Relaxed structures: I4/mmm OsAl2(001) on I4/mmm Ba2HfS4(001)

5 cells of OsAl2(001) on 2 of Ba2HfS4(001), with [120] along [1-10]; the film is strained by −1.1% and −1.1% in the plane and +1.3% along its normal. The learned potential PET-MAD placed the film on the substrate, for up to three pairs of terminations. DFT then relaxed up to 6 Å on each side of the interface, with the rest of the substrate held and the rest of the film rigid, and the same atoms of each slab alone.

The interface (60 Al, 12 Ba, 6 Hf, 30 Os and 24 S atoms), relaxed in r2SCAN+rVV10:
132
Lattice="4.9221 4.9221 0 -4.9221 4.9221 0 0 0 60.48" pbc="T T F"
S -0.003 4.919 6.79
S 4.919 4.919 6.79
Ba -2.458 2.459 7.208
Ba -2.458 7.381 7.208
S 0.004 2.459 9.349
Hf -4.921 4.92 9.309
S -2.46 4.919 9.349
Hf 0.001 4.92 9.309
S 2.462 4.919 9.349
S 0.004 7.381 9.349
Ba -2.461 2.461 11.583
Ba 2.461 2.461 11.583
S 0 0 11.902
S 0 4.922 11.902
S -2.461 2.461 14.657
S 2.461 2.461 14.657
Ba 0 0 14.976
Ba 0 4.922 14.976
Hf -2.461 2.461 17.214
S 0 2.461 17.214
Hf 2.461 2.461 17.214
S -2.461 4.922 17.214
S 2.461 4.922 17.214
S 0 7.383 17.214
Ba 0 0 19.452
Ba 0 4.922 19.452
S -2.461 2.461 19.77
S 2.461 2.461 19.77
S 0 0 22.526
S 0 4.922 22.526
Ba -2.461 2.461 22.845
Ba 2.461 2.461 22.845
S -2.46 4.923 24.966
Hf 0.012 0.021 25.069
S 0.004 2.465 25.05
Hf -0.01 4.909 25.068
S 0 7.387 25.109
S 2.462 4.929 25.257
Ba -2.504 2.597 27.186
Ba -2.414 7.259 27.186
S -0.284 4.838 27.706
S -4.633 5.021 27.708
Al -0.865 4.525 29.998
Al -4.059 5.389 29.999
Al 0.003 7.426 30.147
Al 1.965 3.6 30.232
Al 2.962 6.326 30.24
Os -2.963 3.482 31.418
Os -1.957 6.439 31.404
Os 0.002 2.5 31.494
Os 3.94 4.466 31.628
Os 0.985 5.456 31.624
Al -1.03 4.46 32.773
Al -3.887 5.466 32.774
Al 0 7.42 32.832
Al 1.969 3.436 32.852
Al 2.957 6.485 32.856
Al 0.002 2.501 34.318
Al -2.958 3.502 34.332
Al 3.954 4.478 34.304
Al 0.972 5.443 34.304
Al -1.962 6.42 34.335
Os 1.971 3.484 35.669
Os -0.983 4.469 35.669
Os -3.936 5.453 35.669
Os 2.955 6.438 35.669
Os 0.002 7.422 35.669
Al 0.002 2.5 37.016
Al -2.952 3.484 37.016
Al 3.939 4.469 37.016
Al 0.986 5.453 37.016
Al -1.967 6.437 37.016
Al 1.97 3.484 38.516
Al -0.983 4.469 38.516
Al -3.936 5.453 38.516
Al 2.955 6.438 38.516
Al 0.002 7.422 38.516
Os 0.002 2.5 39.863
Os -2.951 3.484 39.863
Os 3.939 4.469 39.863
Os 0.986 5.453 39.863
Os -1.967 6.438 39.863
Al 1.971 3.484 41.21
Al -0.983 4.469 41.21
Al -3.936 5.453 41.21
Al 2.955 6.437 41.21
Al 0.002 7.422 41.21
Al 0.002 2.5 42.71
Al -2.952 3.484 42.71
Al 3.939 4.469 42.71
Al 0.986 5.453 42.71
Al -1.967 6.438 42.71
Os 1.971 3.484 44.058
Os -0.983 4.469 44.058
Os -3.936 5.453 44.058
Os 2.955 6.438 44.058
Os 0.002 7.422 44.058
Al 0.002 2.5 45.405
Al -2.952 3.484 45.405
Al 3.939 4.469 45.405
Al 0.986 5.453 45.405
Al -1.967 6.437 45.405
Al 1.97 3.484 46.905
Al -0.983 4.469 46.905
Al -3.936 5.453 46.905
Al 2.955 6.438 46.905
Al 0.002 7.422 46.905
Os 0.002 2.5 48.252
Os -2.951 3.484 48.252
Os 3.939 4.469 48.252
Os 0.986 5.453 48.252
Os -1.967 6.438 48.252
Al 1.972 3.485 49.564
Al -0.981 4.469 49.564
Al -3.934 5.454 49.564
Al 2.957 6.438 49.564
Al 0.003 7.422 49.564
Al 0.006 2.501 51.073
Al -2.948 3.485 51.073
Al 3.943 4.47 51.073
Al 0.99 5.454 51.073
Al -1.963 6.438 51.073
Os 1.976 3.485 52.398
Os -0.977 4.469 52.398
Os -3.931 5.454 52.398
Os 2.96 6.438 52.398
Os 0.007 7.423 52.398
Al 0.008 2.502 53.736
Al -2.945 3.487 53.736
Al 3.946 4.471 53.736
Al 0.993 5.456 53.736
Al -1.961 6.44 53.736

The strained slab of I4/mmm OsAl2(001) alone (60 Al and 30 Os atoms), relaxed in r2SCAN+rVV10:
90
Lattice="4.9221 4.9221 0 -4.9221 4.9221 0 0 0 38.4" pbc="T T F"
Al 1.972 3.495 7.399
Al -0.983 4.48 7.399
Al -3.937 5.463 7.4
Al 2.956 6.447 7.399
Al 0.001 7.434 7.399
Os 0.002 2.51 8.729
Os -2.952 3.495 8.729
Os 3.939 4.479 8.731
Os 0.986 5.464 8.728
Os -1.967 6.448 8.73
Al 1.97 3.495 10.072
Al -0.982 4.479 10.072
Al -3.936 5.464 10.072
Al 2.955 6.449 10.072
Al 0.002 7.432 10.072
Al 0.003 2.511 11.563
Al -2.95 3.495 11.563
Al 3.941 4.48 11.563
Al 0.988 5.464 11.563
Al -1.965 6.448 11.563
Os 1.973 3.495 12.906
Os -0.981 4.48 12.906
Os -3.934 5.464 12.906
Os 2.957 6.449 12.906
Os 0.004 7.433 12.906
Al 0.004 2.51 14.254
Al -2.949 3.495 14.254
Al 3.942 4.479 14.254
Al 0.988 5.464 14.254
Al -1.965 6.448 14.254
Al 1.973 3.495 15.754
Al -0.981 4.479 15.754
Al -3.934 5.464 15.754
Al 2.957 6.448 15.754
Al 0.004 7.433 15.754
Os 0.004 2.511 17.101
Os -2.949 3.495 17.101
Os 3.942 4.48 17.101
Os 0.988 5.464 17.101
Os -1.965 6.448 17.101
Al 1.973 3.495 18.448
Al -0.981 4.479 18.448
Al -3.934 5.464 18.448
Al 2.957 6.448 18.448
Al 0.004 7.433 18.448
Al 0.004 2.511 19.948
Al -2.95 3.495 19.948
Al 3.941 4.479 19.948
Al 0.988 5.464 19.948
Al -1.965 6.448 19.948
Os 1.973 3.495 21.295
Os -0.981 4.48 21.295
Os -3.934 5.464 21.295
Os 2.957 6.449 21.295
Os 0.004 7.433 21.295
Al 0.004 2.51 22.642
Al -2.949 3.495 22.642
Al 3.942 4.479 22.642
Al 0.988 5.464 22.642
Al -1.965 6.448 22.642
Al 1.973 3.495 24.142
Al -0.981 4.479 24.142
Al -3.934 5.464 24.142
Al 2.957 6.448 24.142
Al 0.004 7.433 24.142
Os 0.004 2.511 25.49
Os -2.949 3.495 25.49
Os 3.942 4.48 25.49
Os 0.988 5.464 25.49
Os -1.965 6.448 25.49
Al 1.974 3.496 26.802
Al -0.979 4.48 26.802
Al -3.932 5.464 26.802
Al 2.959 6.449 26.802
Al 0.005 7.433 26.802
Al 0.008 2.511 28.311
Al -2.946 3.496 28.311
Al 3.945 4.48 28.311
Al 0.992 5.465 28.311
Al -1.961 6.449 28.311
Os 1.978 3.496 29.636
Os -0.975 4.48 29.636
Os -3.928 5.464 29.636
Os 2.963 6.449 29.636
Os 0.009 7.433 29.636
Al 0.01 2.513 30.974
Al -2.943 3.498 30.974
Al 3.948 4.482 30.974
Al 0.995 5.467 30.974
Al -1.958 6.451 30.974
